Relaxed structures: P6/mmm TiB2(0001) on P-3m1 TiSe2(0001)

4 cells of TiB2(0001) on 3 of TiSe2(0001), with [2-1-10] along [1-100]; the film is strained by +1.5% and +1.5% in the plane and −0.1% along its normal. The learned potential PET-MAD placed the film on the substrate, for up to three pairs of terminations. DFT then relaxed up to 6 Å on each side of the interface, with the rest of the substrate held and the rest of the film rigid, and the same atoms of each slab alone.

The interface (32 B, 12 Se and 22 Ti atoms), relaxed in r2SCAN+rVV10:
66
Lattice="0 6.1421 0 -5.3192 -3.0711 0 0 0 35.84" pbc="T T F"
Se -3.548 -2.047 6.835
Se -1.775 1.024 6.835
Se -0.002 4.095 6.835
Ti -3.554 -0.011 8.354
Ti -1.781 3.06 8.354
Ti -0.008 6.131 8.354
Se -1.776 -1.021 9.874
Se -3.549 2.05 9.874
Se -0.003 2.05 9.874
Se -5.315 1.023 12.801
Se -1.779 1.018 12.801
Se -3.549 4.079 12.801
Ti -3.55 -0.018 14.256
Ti -0.008 -0.001 14.263
Ti -1.764 3.067 14.257
Se -3.541 2.035 15.735
Se -0.003 2.04 16.067
Se -1.775 5.112 16.068
Ti -3.551 -0.997 18.022
Ti -0.859 0.487 18.022
Ti -0.92 3.561 18.022
Ti -3.554 2.044 18.151
B -4.438 -2.556 19.569
B -4.445 0.502 19.567
B -2.657 0.502 19.566
B -1.77 2.038 19.566
B -0.005 2.042 19.576
B -2.665 3.586 19.567
B -1.778 5.113 19.577
B -0.013 5.108 19.569
Ti -3.551 -1.027 21.172
Ti -0.89 0.505 21.173
Ti -3.551 2.041 21.175
Ti -0.893 3.576 21.172
B -4.437 0.506 22.771
B -2.664 0.506 22.771
B -1.778 2.042 22.771
B -0.005 2.042 22.771
B -4.437 3.577 22.771
B -2.664 3.577 22.771
B -1.778 5.113 22.771
B -0.005 5.113 22.771
Ti -3.551 -1.029 24.378
Ti -0.891 0.506 24.378
Ti -3.551 2.042 24.378
Ti -0.891 3.577 24.378
B -4.438 0.505 25.976
B -2.665 0.505 25.976
B -1.778 2.041 25.976
B -0.005 2.041 25.976
B -4.438 3.576 25.976
B -2.665 3.576 25.976
B -1.778 5.112 25.976
B -0.005 5.112 25.976
Ti -3.553 -1.032 27.608
Ti -0.893 0.504 27.608
Ti -3.553 2.039 27.608
Ti -0.893 3.575 27.608
B -4.44 0.505 29.075
B -2.667 0.503 29.075
B -1.78 2.041 29.075
B -0.007 2.038 29.075
B -4.44 3.577 29.075
B -2.667 3.574 29.075
B -1.78 5.112 29.075
B -0.007 5.109 29.075

The strained slab of P6/mmm TiB2(0001) alone (32 B and 16 Ti atoms), relaxed in r2SCAN+rVV10:
48
Lattice="0 6.1421 0 -5.3192 -3.0711 0 0 0 25.6" pbc="T T F"
Ti -3.548 -1.029 7.309
Ti -0.888 0.506 7.309
Ti -3.548 2.042 7.309
Ti -0.888 3.578 7.309
B -4.434 0.506 8.82
B -2.661 0.506 8.82
B -1.775 2.042 8.82
B -0.002 2.042 8.82
B -4.434 3.577 8.82
B -2.661 3.578 8.82
B -1.775 5.113 8.82
B -0.002 5.113 8.82
Ti -3.548 -1.029 10.431
Ti -0.888 0.506 10.431
Ti -3.548 2.042 10.431
Ti -0.888 3.577 10.431
B -4.434 0.506 12.029
B -2.661 0.506 12.029
B -1.775 2.042 12.029
B -0.002 2.042 12.029
B -4.434 3.578 12.029
B -2.661 3.577 12.029
B -1.775 5.113 12.029
B -0.002 5.113 12.029
Ti -3.548 -1.029 13.636
Ti -0.888 0.506 13.636
Ti -3.548 2.042 13.636
Ti -0.888 3.577 13.636
B -4.435 0.506 15.234
B -2.662 0.506 15.233
B -1.775 2.041 15.234
B -0.002 2.041 15.233
B -4.435 3.577 15.234
B -2.662 3.577 15.233
B -1.775 5.112 15.234
B -0.002 5.112 15.233
Ti -3.549 -1.031 16.865
Ti -0.89 0.504 16.865
Ti -3.549 2.04 16.865
Ti -0.89 3.575 16.865
B -4.437 0.506 18.332
B -2.663 0.503 18.333
B -1.777 2.041 18.332
B -0.004 2.039 18.333
B -4.437 3.577 18.332
B -2.663 3.574 18.333
B -1.777 5.112 18.332
B -0.004 5.11 18.333
